Relaxed structures: I-42d AgAlTe2(101) on P212121 KAs(001)

2 cells of AgAlTe2(101) on 2 of KAs(001), with [010] along [100]; the film is strained by +1.0% and −2.4% in the plane and +0.5% along its normal. The learned potential PET-MAD placed the film on the substrate, for up to three pairs of terminations. DFT then relaxed up to 6 Å on each side of the interface, with the rest of the substrate held and the rest of the film rigid, and the same atoms of each slab alone.

The interface (16 Ag, 16 Al, 32 As, 32 K and 32 Te atoms), relaxed in r2SCAN+rVV10:
128
Lattice="6.4013 0 0 0 13.2668 0 0 0 57.6" pbc="T T F"
K 4.195 2.47 6.619
K 4.195 9.103 6.619
As 1.051 2.151 7.699
As 1.051 8.785 7.699
K 5.985 5.923 8.095
K 5.985 12.556 8.095
As 2.663 0.422 8.543
As 2.663 7.055 8.543
As 5.836 2.9 9.414
As 5.836 9.533 9.414
K 2.613 4.042 9.928
K 2.613 10.675 9.928
As 4.288 1.169 10.291
As 4.288 7.802 10.291
K 1.107 0.986 11.451
K 1.107 7.62 11.451
K 5.315 4.332 12.298
K 5.315 10.965 12.298
As 2.109 4.491 13.46
As 2.109 11.124 13.46
K 3.821 0.719 13.814
K 3.821 7.353 13.814
As 0.594 6.214 14.398
As 0.594 12.848 14.398
As 3.795 3.736 15.152
As 3.795 10.369 15.152
K 0.62 2.598 15.736
K 0.62 9.231 15.736
As 5.31 5.459 16.089
As 5.31 12.092 16.089
K 2.114 5.618 17.252
K 2.114 12.252 17.252
K 4.287 2.302 18.073
K 4.287 8.935 18.073
As 1.091 2.142 19.236
As 1.091 8.776 19.236
K 5.781 5.914 19.59
K 5.781 12.548 19.59
As 2.607 0.419 20.173
As 2.607 7.053 20.173
As 5.807 2.897 20.928
As 5.807 9.531 20.928
K 2.58 4.036 21.511
K 2.58 10.669 21.511
As 4.292 1.174 21.865
As 4.292 7.808 21.865
K 1.087 1.015 23.028
K 1.087 7.648 23.028
K 5.257 4.373 23.846
K 5.331 11.064 23.765
As 2.098 11.163 24.845
As 2.135 4.49 25.168
K 3.73 0.799 25.366
K 3.784 7.373 25.491
As 0.652 12.851 25.913
As 0.552 6.199 25.987
As 3.74 10.397 26.516
As 3.815 3.766 26.892
K 0.356 2.594 27.04
K 0.624 9.262 27.255
As 5.216 12.16 27.432
As 5.347 5.547 27.73
K 2.294 12.258 28.837
K 1.997 5.881 29.034
Ag 2.977 2.918 29.177
Ag 5.475 10.866 29.609
Te 3.724 8.683 29.91
Te 0.655 1.69 30.111
Ag 5.267 6.427 30.42
Te 4.038 4.193 31.583
Te 0.827 10.813 31.745
Ag 1.741 0.153 32.106
Al 5.788 2.346 32.217
Al 2.517 8.806 32.153
Te 0.874 6.789 32.659
Te 4.326 0.246 32.891
Al 2.437 4.864 33.556
Al 5.58 11.372 33.667
Te 4 9.394 34.229
Te 0.897 2.876 34.263
Ag 2.471 0.706 34.999
Ag 5.672 7.339 34.999
Te 3.905 5.324 35.704
Te 0.705 11.957 35.704
Ag 5.672 3.306 36.411
Ag 2.472 9.94 36.411
Te 4.031 1.228 37.228
Te 0.831 7.861 37.228
Al 2.46 5.907 37.814
Al 5.661 12.541 37.814
Te 0.97 3.884 38.521
Te 4.17 10.517 38.521
Al 2.458 1.86 39.232
Al 5.659 8.494 39.232
Te 4.034 6.537 39.817
Te 0.834 13.17 39.817
Ag 5.672 4.457 40.635
Ag 2.471 11.09 40.635
Te 3.905 2.442 41.34
Te 0.705 9.075 41.34
Ag 5.672 0.424 42.047
Ag 2.472 7.057 42.047
Te 0.831 4.979 42.864
Te 4.031 11.612 42.864
Al 2.46 3.025 43.45
Al 5.661 9.658 43.45
Te 0.97 1.001 44.157
Te 4.17 7.635 44.157
Al 5.659 5.612 44.868
Al 2.458 12.245 44.868
Te 4.034 3.655 45.454
Te 0.834 10.288 45.454
Ag 5.648 1.551 46.305
Ag 2.447 8.185 46.305
Te 0.679 6.141 46.984
Te 3.88 12.774 46.984
Ag 2.609 4.275 47.751
Ag 5.81 10.909 47.751
Te 0.961 2.097 48.427
Te 4.162 8.731 48.427
Al 5.644 6.627 49.141
Al 2.443 13.26 49.141
Al 5.226 2.478 49.789
Al 2.025 9.112 49.789
Te 4.073 4.747 50.063
Te 0.872 11.38 50.063
Te 4.116 0.574 51.028
Te 0.915 7.207 51.028

The strained slab of I-42d AgAlTe2(101) alone (16 Ag, 16 Al and 32 Te atoms), relaxed in r2SCAN+rVV10:
64
Lattice="6.4013 0 0 0 13.2668 0 0 0 34.56" pbc="T T F"
Te 0.211 1.56 6.62
Te 3.412 8.194 6.62
Ag 2.238 3.025 7.373
Ag 5.439 9.659 7.373
Ag 2.087 0.212 8.078
Ag 5.288 6.845 8.078
Te 4.198 4.281 8.587
Te 0.997 10.914 8.587
Al 5.753 2.164 8.978
Al 2.553 8.798 8.978
Te 4.214 0.182 9.796
Te 1.014 6.816 9.796
Al 2.462 4.737 10.508
Al 5.663 11.37 10.508
Te 0.849 2.764 11.073
Te 4.049 9.398 11.073
Ag 2.482 0.677 11.91
Ag 5.683 7.311 11.91
Te 3.916 5.296 12.615
Te 0.716 11.929 12.615
Ag 5.684 3.278 13.322
Ag 2.483 9.911 13.322
Te 4.042 1.2 14.139
Te 0.842 7.833 14.139
Al 2.471 5.879 14.725
Al 5.672 12.512 14.725
Te 0.981 3.855 15.432
Te 4.182 10.489 15.432
Al 2.469 1.832 16.143
Al 5.67 8.465 16.143
Te 4.045 6.508 16.728
Te 0.845 13.142 16.728
Ag 5.683 4.428 17.546
Ag 2.482 11.062 17.546
Te 3.916 2.413 18.252
Te 0.716 9.047 18.252
Ag 5.684 0.395 18.958
Ag 2.483 7.029 18.958
Te 0.842 4.951 19.776
Te 4.042 11.584 19.776
Al 2.471 2.997 20.361
Al 5.672 9.63 20.361
Te 0.981 0.973 21.069
Te 4.182 7.606 21.069
Al 5.67 5.583 21.779
Al 2.469 12.216 21.779
Te 4.045 3.626 22.365
Te 0.845 10.26 22.365
Ag 5.659 1.523 23.215
Ag 2.459 8.156 23.215
Te 0.691 6.112 23.895
Te 3.891 12.746 23.895
Ag 2.62 4.247 24.662
Ag 5.821 10.88 24.662
Te 0.973 2.069 25.338
Te 4.173 8.702 25.338
Al 5.655 6.598 26.052
Al 2.454 13.232 26.052
Al 5.237 2.45 26.7
Al 2.036 9.083 26.7
Te 4.084 4.718 26.974
Te 0.883 11.352 26.974
Te 4.127 0.545 27.939
Te 0.926 7.179 27.939

The interface (16 Ag, 16 Al, 32 As, 32 K and 32 Te atoms), relaxed in r2SCAN+rVV10:
128
Lattice="6.4013 0 0 0 13.2668 0 0 0 60.48" pbc="T T F"
K 4.195 2.47 7.884
K 4.195 9.103 7.884
As 1.051 2.151 8.963
As 1.051 8.785 8.963
K 5.985 5.923 9.359
K 5.985 12.556 9.359
As 2.663 0.422 9.808
As 2.663 7.055 9.808
As 5.836 2.9 10.678
As 5.836 9.533 10.678
K 2.613 4.042 11.193
K 2.613 10.675 11.193
As 4.288 1.169 11.556
As 4.288 7.802 11.556
K 1.107 0.986 12.715
K 1.107 7.62 12.715
K 5.315 4.332 13.562
K 5.315 10.965 13.562
As 2.109 4.491 14.725
As 2.109 11.124 14.725
K 3.821 0.719 15.079
K 3.821 7.353 15.079
As 0.594 6.214 15.662
As 0.594 12.848 15.662
As 3.795 3.736 16.417
As 3.795 10.369 16.417
K 0.62 2.598 17
K 0.62 9.231 17
As 5.31 5.459 17.354
As 5.31 12.092 17.354
K 2.114 5.618 18.517
K 2.114 12.252 18.517
K 4.287 2.302 19.338
K 4.287 8.935 19.338
As 1.091 2.142 20.501
As 1.091 8.776 20.501
K 5.781 5.914 20.854
K 5.781 12.548 20.854
As 2.607 0.419 21.438
As 2.607 7.053 21.438
As 5.807 2.897 22.192
As 5.807 9.531 22.192
K 2.58 4.036 22.776
K 2.58 10.669 22.776
As 4.292 1.174 23.13
As 4.292 7.808 23.13
K 1.087 1.015 24.292
K 1.087 7.648 24.292
K 5.29 11.088 25.099
K 5.283 3.992 25.206
As 2.08 4.231 26.207
As 2.086 11.18 26.393
K 3.759 7.138 26.46
K 3.746 0.754 26.909
As 0.541 6.038 26.956
As 0.592 12.762 27.533
As 3.714 10.141 27.926
As 3.669 3.74 28.038
K 0.355 9.035 28.178
As 5.33 5.453 28.71
As 5.132 11.9 29.015
K 0.44 2.503 29.239
K 2.057 5.952 29.871
K 2.304 11.89 30.228
Te 3.685 2.615 31.432
Te 0.597 8.963 31.438
Al 5.609 11.181 31.452
Te 0.463 0.079 32.429
Te 3.854 6.653 32.633
Al 2.885 4.291 33.225
Al 5.303 1.929 33.316
Al 2.353 8.68 33.307
Te 3.915 10.78 33.526
Te 0.372 4.099 33.824
Ag 2.162 12.703 34.521
Ag 5.572 6.434 34.806
Te 3.913 1.448 35.466
Te 0.89 8.408 35.454
Ag 2.225 3.671 35.866
Ag 5.288 10.386 35.935
Te 3.929 5.683 36.896
Te 0.728 12.316 36.896
Al 5.5 1.003 37.482
Al 2.299 7.636 37.482
Te 0.589 3.027 38.189
Te 3.79 9.66 38.189
Al 5.502 5.05 38.9
Al 2.302 11.683 38.9
Te 3.926 0.373 39.485
Te 0.725 7.007 39.485
Ag 2.288 2.454 40.303
Ag 5.489 9.087 40.303
Te 4.055 4.469 41.009
Te 0.854 11.102 41.009
Ag 2.288 6.486 41.715
Ag 5.489 13.12 41.715
Te 0.728 1.931 42.533
Te 3.929 8.565 42.533
Al 5.5 3.885 43.118
Al 2.299 10.519 43.118
Te 0.589 5.909 43.825
Te 3.79 12.542 43.825
Al 2.302 1.299 44.536
Al 5.502 7.932 44.536
Te 3.926 3.256 45.122
Te 0.725 9.889 45.122
Ag 2.288 5.336 45.939
Ag 5.489 11.969 45.939
Te 0.854 0.718 46.645
Te 4.055 7.351 46.645
Ag 5.489 2.735 47.351
Ag 2.288 9.369 47.351
Te 0.72 4.822 48.188
Te 3.92 11.456 48.188
Al 2.303 0.155 48.751
Al 5.504 6.788 48.751
Te 3.753 2.233 49.463
Te 0.552 8.866 49.463
Al 2.217 4.221 50.279
Al 5.418 10.854 50.279
Te 3.763 6.351 50.67
Te 0.563 12.984 50.67
Ag 5.887 2.279 51.171
Ag 2.686 8.913 51.171
Ag 5.776 5.121 51.828
Ag 2.576 11.754 51.828
Te 1.354 3.623 52.64
Te 4.554 10.256 52.64

The strained slab of I-42d AgAlTe2(101) alone (16 Ag, 16 Al and 32 Te atoms), relaxed in r2SCAN+rVV10:
64
Lattice="6.4013 0 0 0 13.2668 0 0 0 34.56" pbc="T T F"
Te 3.848 2.627 6.621
Te 0.648 9.261 6.622
Te 0.695 0.165 7.59
Te 3.896 6.799 7.591
Al 2.745 4.53 7.868
Al 5.946 11.164 7.868
Al 5.522 2.045 8.504
Al 2.322 8.679 8.504
Te 0.603 4.145 9.216
Te 3.804 10.779 9.216
Ag 5.37 6.33 9.901
Ag 2.169 12.963 9.901
Te 4.092 1.566 10.666
Te 0.891 8.2 10.666
Ag 2.317 3.606 11.341
Ag 5.517 10.239 11.341
Te 3.939 5.706 12.196
Te 0.738 12.339 12.196
Al 5.51 1.026 12.781
Al 2.309 7.659 12.781
Te 0.599 3.05 13.489
Te 3.8 9.683 13.489
Al 5.512 5.073 14.199
Al 2.311 11.706 14.199
Te 3.936 0.396 14.785
Te 0.735 7.03 14.785
Ag 2.298 2.477 15.602
Ag 5.499 9.11 15.602
Te 4.065 4.492 16.308
Te 0.864 11.125 16.308
Ag 2.298 6.509 17.015
Ag 5.498 13.143 17.015
Te 0.738 1.954 17.832
Te 3.939 8.588 17.832
Al 5.51 3.908 18.417
Al 2.309 10.542 18.417
Te 0.599 5.932 19.125
Te 3.8 12.565 19.125
Al 2.311 1.322 19.835
Al 5.512 7.955 19.835
Te 3.936 3.279 20.421
Te 0.735 9.912 20.421
Ag 2.298 5.359 21.239
Ag 5.499 11.992 21.239
Te 0.864 0.741 21.944
Te 4.065 7.374 21.944
Ag 5.498 2.758 22.651
Ag 2.298 9.392 22.651
Te 0.73 4.845 23.488
Te 3.93 11.479 23.488
Al 2.313 0.178 24.05
Al 5.514 6.811 24.05
Te 3.762 2.256 24.762
Te 0.562 8.889 24.762
Al 2.227 4.244 25.579
Al 5.428 10.877 25.579
Te 3.773 6.374 25.97
Te 0.572 13.007 25.97
Ag 5.896 2.302 26.471
Ag 2.696 8.936 26.471
Ag 5.786 5.144 27.127
Ag 2.585 11.777 27.127
Te 1.363 3.646 27.939
Te 4.564 10.279 27.939
